Relaxed crystal structures

Th2Fe2Si2C (C2/m), relaxed in r2SCAN:
{"group": "C2/m", "cell": {"a": 11.019, "b": 4.009, "c": 7.081, "beta": 129.46}, "sites": [["Th", "4i", 0.5545, 0, 0.2931], ["Fe", "4i", 0.1932, 0, 0.0774], ["Si", "4i", 0.1732, 0, 0.7243], ["C", "2a", 0, 0, 0]]}

FeThTe3 (Cmcm), relaxed in r2SCAN:
{"group": "Cmcm", "cell": {"a": 4.33, "b": 13.229, "c": 9.94}, "sites": [["Th", "4c", 0, 0.758, 0.25], ["Fe", "4a", 0, 0, 0], ["Te", "4c", 0, 0.0795, 0.25], ["Te", "8f", 0, 0.3606, 0.0513]]}

ThFe2Si2C (P4/mmm), relaxed in r2SCAN:
{"group": "P4/mmm", "cell": {"a": 4.02, "c": 5.197}, "sites": [["Th", "1a", 0, 0, 0], ["Fe", "2e", 0, 0.5, 0.5], ["Si", "2h", 0.5, 0.5, 0.233], ["C", "1b", 0, 0, 0.5]]}

ThFeSi (P4/nmm), relaxed in r2SCAN:
{"group": "P4/nmm", "origin": 2, "cell": {"a": 4.081, "c": 6.909}, "sites": [["Th", "2c", 0.25, 0.25, 0.6943], ["Fe", "2a", 0.75, 0.25, 0], ["Si", "2c", 0.25, 0.25, 0.1703]]}

Th5Mn2Fe4Si6 (I4mm), relaxed in r2SCAN:
{"group": "I4mm", "cell": {"a": 4.079, "c": 38.338}, "sites": [["Mn", "4b", 0, 0.5, 0], ["Fe", "4b", 0, 0.5, 0.1322], ["Fe", "4b", 0, 0.5, 0.3126], ["Th", "2a", 0, 0, 0.572], ["Th", "2a", 0, 0, 0.1875], ["Th", "2a", 0, 0, 0.7581], ["Th", "2a", 0, 0, 0.3693], ["Th", "2a", 0, 0, 0.9352], ["Si", "2a", 0, 0, 0.0374], ["Si", "2a", 0, 0, 0.1032], ["Si", "2a", 0, 0, 0.6621], ["Si", "2a", 0, 0, 0.2824], ["Si", "2a", 0, 0, 0.8437], ["Si", "2a", 0, 0, 0.46]]}

ThMn2Fe2Si4 (P4mm), relaxed in r2SCAN:
{"group": "P4mm", "cell": {"a": 3.929, "c": 8.026}, "sites": [["Th", "1a", 0, 0, 0], ["Si", "1b", 0.5, 0.5, 0.1632], ["Mn", "2c", 0.5, 0, 0.3452], ["Si", "1a", 0, 0, 0.543], ["Si", "1b", 0.5, 0.5, 0.5353], ["Fe", "2c", 0.5, 0, 0.6937], ["Si", "1b", 0.5, 0.5, 0.8497]]}

Th3Fe4Si4 (I4/mmm), relaxed in r2SCAN:
{"group": "I4/mmm", "cell": {"a": 4.079, "c": 23.372}, "sites": [["Th", "2a", 0, 0, 0], ["Th", "4e", 0, 0, 0.3065], ["Fe", "8g", 0, 0.5, 0.1032], ["Si", "4e", 0, 0, 0.4452], ["Si", "4e", 0, 0, 0.1517]]}

Th3Fe4Si4 (I4/mmm), no spin, relaxed in r2SCAN:
{"group": "I4/mmm", "cell": {"a": 4.045, "c": 23.386}, "sites": [["Th", "2a", 0, 0, 0], ["Th", "4e", 0, 0, 0.3081], ["Fe", "8g", 0, 0.5, 0.1033], ["Si", "4e", 0, 0, 0.4451], ["Si", "4e", 0, 0, 0.1501]]}

Th7Fe3 (P63mc), relaxed in r2SCAN:
{"group": "P6_3mc", "cell": {"a": 9.642, "c": 6.282}, "sites": [["Th", "2b", "1/3", "2/3", 0.06], ["Th", "6c", 0.1241, 0.8759, 0.2874], ["Th", "6c", 0.5419, 0.4581, 0.0863], ["Fe", "6c", 0.8172, 0.1828, 0.325]]}

Th7Fe3 (P63mc), relaxed in PBE:
{"group": "P6_3mc", "cell": {"a": 9.677, "c": 6.24}, "sites": [["Th", "2b", "1/3", "2/3", 0.06], ["Th", "6c", 0.1248, 0.8752, 0.2806], ["Th", "6c", 0.5421, 0.4579, 0.0871], ["Fe", "6c", 0.8154, 0.1846, 0.3221]]}
